Relaxed structures: F-43m GaAs(100) on R-3m CaCN2(01-12)

4 cells of GaAs(100) on 3 of CaCN2(01-12), with [010] along [01-1-1]; the film is strained by −2.6% and −4.8% in the plane and +3.5% along its normal. The learned potential PET-MAD placed the film on the substrate, for up to three pairs of terminations. DFT then relaxed up to 6 Å on each side of the interface, with the rest of the substrate held and the rest of the film rigid, and the same atoms of each slab alone.

The strained slab of F-43m GaAs(100) alone (32 As and 32 Ga atoms), relaxed in r2SCAN+rVV10:
64
Lattice="0 5.3789 0 -11.0007 0 0 0 0 34.56" pbc="T T F"
Ga -9.922 1.887 6.783
Ga -4.422 1.885 6.783
As -8.306 0.295 6.95
As -2.806 0.293 6.95
As -6.035 3.48 6.95
As -0.535 3.481 6.951
Ga -7.17 1.887 8.499
Ga -1.67 1.887 8.498
Ga -9.92 4.577 8.509
Ga -4.42 4.575 8.509
As -5.789 0.551 9.981
As -0.289 0.552 9.981
As -8.55 3.223 9.981
As -3.049 3.222 9.981
Ga -9.92 1.887 11.443
Ga -4.419 1.887 11.443
Ga -7.17 4.577 11.429
Ga -1.669 4.577 11.429
As -8.545 0.542 12.893
As -3.045 0.542 12.893
As -5.795 3.232 12.893
As -0.294 3.232 12.893
Ga -7.17 1.887 14.354
Ga -1.669 1.887 14.354
Ga -9.92 4.576 14.354
Ga -4.42 4.576 14.354
As -5.795 0.542 15.816
As -0.294 0.542 15.816
As -8.545 3.232 15.816
As -3.045 3.232 15.816
Ga -9.92 1.887 17.277
Ga -4.42 1.887 17.277
Ga -7.17 4.576 17.277
Ga -1.669 4.576 17.277
As -8.545 0.542 18.739
As -3.045 0.542 18.739
As -5.795 3.232 18.739
As -0.294 3.232 18.739
Ga -7.17 1.887 20.2
Ga -1.669 1.887 20.2
Ga -9.92 4.576 20.2
Ga -4.42 4.576 20.2
As -5.795 0.542 21.662
As -0.294 0.542 21.662
As -8.545 3.232 21.662
As -3.045 3.232 21.662
Ga -9.92 1.887 23.123
Ga -4.42 1.887 23.123
Ga -7.17 4.576 23.123
Ga -1.669 4.576 23.123
As -8.539 0.536 24.575
As -3.039 0.536 24.575
As -5.795 3.242 24.574
As -0.295 3.242 24.574
Ga -7.168 1.89 26.058
Ga -1.668 1.89 26.058
Ga -9.918 4.579 26.072
Ga -4.417 4.579 26.072
As -5.553 0.795 27.612
As -0.052 0.795 27.612
As -8.783 2.985 27.61
As -3.282 2.985 27.61
Ga -7.168 4.58 27.735
Ga -1.668 4.58 27.735

The interface (32 As, 21 C, 21 Ca, 32 Ga and 42 N atoms), relaxed in r2SCAN+rVV10:
148
Lattice="0 5.3789 0 -11.0007 0 0 0 0 57.6" pbc="T T F"
N -9.166 1.681 6.504
N -5.499 1.681 6.504
N -1.832 1.681 6.504
C -9.165 0.521 6.869
C -5.498 0.521 6.869
C -1.831 0.521 6.869
Ca -10.997 3.148 6.946
Ca -7.33 3.148 6.946
Ca -3.663 3.148 6.946
N -9.164 4.724 7.259
N -5.497 4.724 7.259
N -1.83 4.724 7.259
N -7.334 2.965 9.346
N -3.667 2.965 9.346
N 0 2.965 9.346
C -7.334 1.831 9.807
C -3.667 1.831 9.807
C 0 1.831 9.807
Ca -9.166 4.524 9.766
Ca -5.499 4.524 9.766
Ca -1.832 4.524 9.766
N -7.333 0.696 10.268
N -3.666 0.696 10.268
N 0.001 0.696 10.268
N -9.167 4.2 12.226
N -5.5 4.2 12.226
N -1.833 4.2 12.226
Ca -7.334 0.379 12.71
Ca -3.667 0.379 12.71
Ca 0 0.379 12.71
C -9.167 3.069 12.71
C -5.5 3.069 12.71
C -1.833 3.069 12.71
N -9.167 1.938 13.194
N -5.5 1.938 13.194
N -1.833 1.938 13.194
N -7.334 0.071 15.145
N -3.667 0.071 15.145
N 0 0.071 15.145
Ca -9.167 1.629 15.63
Ca -5.5 1.629 15.63
Ca -1.833 1.629 15.63
C -7.334 4.319 15.63
C -3.667 4.319 15.63
C 0 4.319 15.63
N -7.334 3.188 16.114
N -3.667 3.188 16.114
N 0 3.188 16.114
N -9.167 1.321 18.065
N -5.5 1.321 18.065
N -1.833 1.321 18.065
C -9.167 0.19 18.549
C -5.5 0.19 18.549
C -1.833 0.19 18.549
Ca -7.334 2.879 18.549
Ca -3.667 2.879 18.549
Ca 0 2.879 18.549
N -9.167 4.438 19.033
N -5.5 4.438 19.033
N -1.833 4.438 19.033
N -10.998 2.57 20.993
N -7.336 2.584 20.981
N -3.666 2.562 20.989
C -7.327 1.443 21.431
C -3.665 1.429 21.462
C -0.007 1.434 21.455
Ca -9.172 4.14 21.455
Ca -5.491 4.119 21.475
Ca -1.836 4.112 21.498
N -7.316 0.302 21.883
N -3.664 0.298 21.938
N -0.018 0.298 21.917
N -9.141 3.914 23.898
N -5.511 3.9 23.945
N -1.836 3.892 23.989
C -9.149 2.726 24.245
Ca -7.326 0.106 24.268
Ca 0 0.085 24.337
Ca -3.672 0.105 24.359
C -5.517 2.734 24.357
C -1.827 2.72 24.388
N -9.162 1.566 24.608
N -5.52 1.582 24.761
N -1.821 1.564 24.777
As -9.52 3.98 27.077
As -3.765 3.834 27.175
Ga -8.914 0.132 28.735
Ga -3.314 0.159 28.724
Ga -5.486 3.402 28.707
Ga -10.996 3.417 28.806
As -7.124 4.531 30.094
As -9.981 1.717 30.199
As -4.483 1.718 30.151
As -1.626 4.537 30.172
Ga -8.47 3.077 31.539
Ga -3.004 3.066 31.546
Ga -5.784 0.392 31.685
Ga -0.276 0.397 31.737
As -7.161 1.761 33.091
As -1.674 1.771 33.102
As -9.851 4.392 33.077
As -4.372 4.403 33.069
Ga -8.525 0.403 34.54
Ga -3.025 0.403 34.54
Ga -5.775 3.092 34.54
Ga -0.275 3.092 34.54
As -9.901 1.747 36.002
As -4.4 1.747 36.002
As -7.15 4.437 36.002
As -1.65 4.437 36.002
Ga -5.775 0.403 37.463
Ga -0.275 0.403 37.463
Ga -8.525 3.092 37.463
Ga -3.025 3.092 37.463
As -7.15 1.747 38.925
As -1.65 1.747 38.925
As -9.901 4.437 38.925
As -4.4 4.437 38.925
Ga -8.525 0.403 40.386
Ga -3.025 0.403 40.386
Ga -5.775 3.092 40.386
Ga -0.275 3.092 40.386
As -9.901 1.747 41.848
As -4.4 1.747 41.848
As -7.15 4.437 41.848
As -1.65 4.437 41.848
Ga -5.775 0.403 43.309
Ga -0.275 0.403 43.309
Ga -8.525 3.092 43.309
Ga -3.025 3.092 43.309
As -7.15 1.747 44.771
As -1.65 1.747 44.771
As -9.901 4.437 44.771
As -4.4 4.437 44.771
Ga -8.544 0.394 46.232
Ga -3.043 0.394 46.232
Ga -5.76 3.105 46.234
Ga -0.26 3.105 46.234
As -9.903 1.745 47.726
As -4.402 1.745 47.726
As -7.154 4.439 47.702
As -1.653 4.439 47.702
Ga -6.099 0.717 49.114
Ga -0.598 0.717 49.114
Ga -8.2 2.773 49.109
Ga -2.7 2.773 49.109
As -7.144 1.756 50.923
As -1.644 1.756 50.923

The strained slab of F-43m GaAs(100) alone (32 As and 32 Ga atoms), relaxed in r2SCAN+rVV10:
64
Lattice="0 5.3789 0 -11.0007 0 0 0 0 38.4" pbc="T T F"
As -9.943 4.479 7.207
As -4.419 4.458 7.206
Ga -8.817 0.03 9.02
Ga -3.314 0.031 9.021
Ga -10.895 3.366 9.016
Ga -5.393 3.368 9.017
As -9.843 1.711 10.44
As -4.346 1.709 10.44
As -7.113 4.38 10.408
As -1.612 4.38 10.409
Ga -5.752 0.37 11.89
Ga -0.251 0.37 11.889
Ga -8.466 3.043 11.916
Ga -2.966 3.042 11.915
As -7.104 1.702 13.371
As -1.603 1.702 13.37
As -9.862 4.401 13.35
As -4.362 4.4 13.35
Ga -8.483 0.361 14.816
Ga -2.983 0.361 14.816
Ga -5.733 3.051 14.816
Ga -0.232 3.051 14.816
As -9.858 1.706 16.277
As -4.358 1.706 16.277
As -7.108 4.396 16.277
As -1.608 4.396 16.277
Ga -5.733 0.361 17.738
Ga -0.232 0.361 17.738
Ga -8.483 3.051 17.738
Ga -2.983 3.051 17.738
As -7.108 1.706 19.2
As -1.608 1.706 19.2
As -9.858 4.396 19.2
As -4.358 4.396 19.2
Ga -8.483 0.361 20.661
Ga -2.983 0.361 20.661
Ga -5.733 3.051 20.661
Ga -0.232 3.051 20.661
As -9.858 1.706 22.123
As -4.358 1.706 22.123
As -7.108 4.396 22.123
As -1.608 4.396 22.123
Ga -5.733 0.361 23.584
Ga -0.232 0.361 23.584
Ga -8.483 3.051 23.584
Ga -2.983 3.051 23.584
As -7.108 1.706 25.046
As -1.608 1.706 25.046
As -9.858 4.396 25.046
As -4.358 4.396 25.046
Ga -8.501 0.353 26.507
Ga -3.001 0.353 26.507
Ga -5.718 3.063 26.509
Ga -0.217 3.063 26.509
As -9.86 1.704 28.001
As -4.36 1.704 28.001
As -7.111 4.398 27.977
As -1.611 4.398 27.977
Ga -6.056 0.676 29.389
Ga -0.556 0.676 29.389
Ga -8.158 2.732 29.384
Ga -2.657 2.732 29.384
As -7.102 1.715 31.198
As -1.601 1.715 31.198
